Relaxed structures: P4/nmm BiOCl(001) on Pnma CaZrO3(010)

2 cells of BiOCl(001) on 1 of CaZrO3(010), with [1-10] along [001]; the film is strained by +4.7% and +1.2% in the plane and −3.9% along its normal. The learned potential PET-MAD placed the film on the substrate, for up to three pairs of terminations. DFT then relaxed up to 6 Å on each side of the interface, with the rest of the substrate held and the rest of the film rigid, and the same atoms of each slab alone.

The interface (12 Bi, 10 Ca, 12 Cl, 42 O and 10 Zr atoms), relaxed in r2SCAN+rVV10:
86
Lattice="5.572 0 0 0 5.7655 0 0 0 53.76" pbc="T T F"
O 3.321 2.58 6.971
O 5.037 5.459 6.972
Ca 2.929 0.346 7.15
Ca 5.432 3.229 7.151
O 1.045 1.763 8.491
O 1.741 4.645 8.489
Zr 0.021 0.01 8.907
Zr 2.767 2.892 8.907
O 3.823 1.065 9.33
O 4.538 3.946 9.327
O 0.596 0.247 10.949
O 2.19 3.131 10.949
Ca 5.514 2.579 10.955
Ca 2.843 5.461 10.955
O 3.882 1.151 12.479
O 4.475 4.034 12.479
Zr 0 0 12.933
Zr 2.786 2.883 12.933
O 1.096 1.732 13.387
O 1.69 4.615 13.387
Ca 2.711 0.302 14.933
O 3.383 2.644 14.933
Ca 0.075 3.185 14.933
O 4.975 5.527 14.933
O 1.096 1.732 16.478
O 1.69 4.615 16.478
Zr 0 0 16.933
Zr 2.786 2.883 16.933
O 3.882 1.151 17.387
O 4.475 4.034 17.387
O 0.597 0.239 18.932
Ca 5.497 2.581 18.932
O 2.189 3.122 18.932
Ca 2.861 5.464 18.932
O 3.915 1.177 20.435
O 4.443 4.059 20.435
Zr 2.787 2.864 20.919
Zr 5.571 5.747 20.919
O 1.118 1.703 21.412
O 1.668 4.586 21.412
O 3.42 2.639 22.927
O 4.938 5.522 22.927
Ca 2.636 0.253 23.046
Ca 0.15 3.136 23.046
O 1.182 1.573 24.483
O 1.604 4.455 24.483
Zr 5.451 0.002 24.848
Zr 2.907 2.884 24.848
O 3.807 1.059 25.289
O 4.551 3.942 25.288
Cl 0.136 0.237 27.63
Cl 2.653 3.119 27.631
Bi 2.784 0.266 28.845
Bi 0.005 3.15 28.845
O 1.394 1.687 30.061
O 4.181 1.69 30.055
O 1.395 4.569 30.061
O 4.18 4.572 30.056
Bi 5.569 0.255 31.267
Bi 2.792 3.138 31.268
Cl 2.788 0.236 32.555
Cl 0.002 3.119 32.555
Cl 0.001 0.237 34.626
Cl 2.787 3.12 34.626
Bi 2.785 0.238 35.916
Bi 5.571 3.121 35.916
O 1.394 1.679 37.128
O 4.179 1.678 37.126
O 1.394 4.561 37.126
O 4.18 4.562 37.128
Bi 0.005 0.24 38.338
Bi 2.791 3.123 38.338
Cl 2.788 0.236 39.624
Cl 0.002 3.119 39.624
Cl 0.001 0.237 41.695
Cl 2.787 3.12 41.695
Bi 2.777 0.247 42.995
Bi 5.563 3.13 42.995
O 1.388 1.68 44.195
O 4.172 1.682 44.191
O 1.386 4.565 44.191
O 4.174 4.563 44.195
Bi 5.567 0.249 45.399
Bi 2.781 3.132 45.399
Cl 2.779 0.24 46.73
Cl 5.565 3.123 46.73

The strained slab of P4/nmm BiOCl(001) alone (12 Bi, 12 Cl and 12 O atoms), relaxed in r2SCAN+rVV10:
36
Lattice="5.572 0 0 0 5.7655 0 0 0 33.6" pbc="T T F"
Cl 0.004 0.142 7.195
Cl 2.788 3.022 7.191
Bi 2.785 0.272 8.528
Bi -0.001 3.155 8.528
O 1.395 1.653 9.736
O 4.179 1.652 9.733
O 1.393 4.534 9.733
O 4.181 4.535 9.735
Bi 5.569 0.243 10.936
Bi 2.783 3.126 10.935
Cl 2.791 0.184 12.234
Cl 0.005 3.067 12.234
Cl 0.004 0.185 14.306
Cl 2.79 3.068 14.306
Bi 2.789 0.186 15.595
Bi 0.003 3.069 15.595
O 1.397 1.627 16.807
O 4.183 1.626 16.805
O 1.397 4.509 16.805
O 4.183 4.509 16.807
Bi 0.008 0.188 18.017
Bi 2.794 3.07 18.017
Cl 2.791 0.184 19.303
Cl 0.005 3.067 19.303
Cl 0.004 0.185 21.374
Cl 2.79 3.068 21.374
Bi 2.781 0.195 22.674
Bi 5.567 3.078 22.674
O 1.391 1.628 23.874
O 4.175 1.629 23.871
O 1.389 4.512 23.871
O 4.177 4.511 23.874
Bi 5.571 0.197 25.078
Bi 2.785 3.079 25.078
Cl 2.783 0.188 26.409
Cl 5.569 3.071 26.409

The interface (12 Bi, 10 Ca, 12 Cl, 42 O and 10 Zr atoms), relaxed in r2SCAN+rVV10:
86
Lattice="5.572 0 0 0 5.7655 0 0 0 53.76" pbc="T T F"
O 3.847 1.101 6.881
O 4.512 3.982 6.879
Zr 5.446 0.007 7.305
Zr 2.91 2.891 7.304
O 1.19 1.575 7.66
O 1.596 4.459 7.66
Ca 2.647 0.253 9.1
Ca 0.138 3.135 9.101
O 3.409 2.646 9.216
O 4.949 5.529 9.216
O 1.104 1.714 10.74
O 1.682 4.597 10.74
Zr 2.782 2.864 11.224
Zr 0.004 5.747 11.225
O 3.882 1.151 11.668
O 4.475 4.034 11.668
O 0.597 0.239 13.214
Ca 5.497 2.581 13.214
O 2.189 3.122 13.214
Ca 2.861 5.464 13.214
O 3.882 1.151 14.759
O 4.475 4.034 14.759
Zr 0 0 15.213
Zr 2.786 2.883 15.213
O 1.096 1.732 15.667
O 1.69 4.615 15.667
Ca 2.711 0.302 17.213
O 3.383 2.644 17.213
Ca 0.075 3.185 17.213
O 4.975 5.527 17.213
O 1.096 1.732 18.758
O 1.69 4.615 18.758
Zr 0 0 19.212
Zr 2.786 2.883 19.212
O 3.882 1.151 19.667
O 4.475 4.034 19.667
O 0.59 0.241 21.209
Ca 5.508 2.583 21.204
O 2.194 3.124 21.208
Ca 2.848 5.466 21.204
O 3.833 1.091 22.827
O 4.521 3.974 22.827
Zr 0.022 0.021 23.247
Zr 2.759 2.904 23.247
O 1.034 1.785 23.631
O 1.746 4.667 23.632
Ca 2.921 0.347 24.992
Ca 5.432 3.23 24.992
O 3.279 2.599 25.207
O 5.073 5.482 25.207
Cl 0.061 2.543 27.705
Cl 2.693 5.424 27.703
Bi 2.765 2.561 28.941
Bi 5.557 5.444 28.94
O 4.163 1.116 30.149
O 4.162 3.997 30.148
O 1.375 1.115 30.153
O 1.377 3.998 30.153
Bi 5.551 2.558 31.361
Bi 2.772 5.44 31.36
Cl 2.769 2.554 32.649
Cl 5.555 5.437 32.649
Cl 5.554 2.555 34.721
Cl 2.768 5.438 34.721
Bi 2.767 2.556 36.01
Bi 5.553 5.439 36.01
O 1.375 1.113 37.22
O 4.161 1.114 37.222
O 1.375 3.997 37.222
O 4.161 3.996 37.22
Bi 5.558 2.558 38.432
Bi 2.772 5.441 38.432
Cl 2.769 2.554 39.718
Cl 5.555 5.437 39.718
Cl 5.554 2.555 41.789
Cl 2.768 5.438 41.789
Bi 2.759 2.565 43.089
Bi 5.545 5.448 43.089
O 1.367 1.117 44.286
O 4.155 1.115 44.289
O 1.369 3.998 44.289
O 4.153 4 44.286
Bi 5.549 2.567 45.493
Bi 2.763 5.449 45.493
Cl 2.761 2.558 46.824
Cl 5.547 5.441 46.824
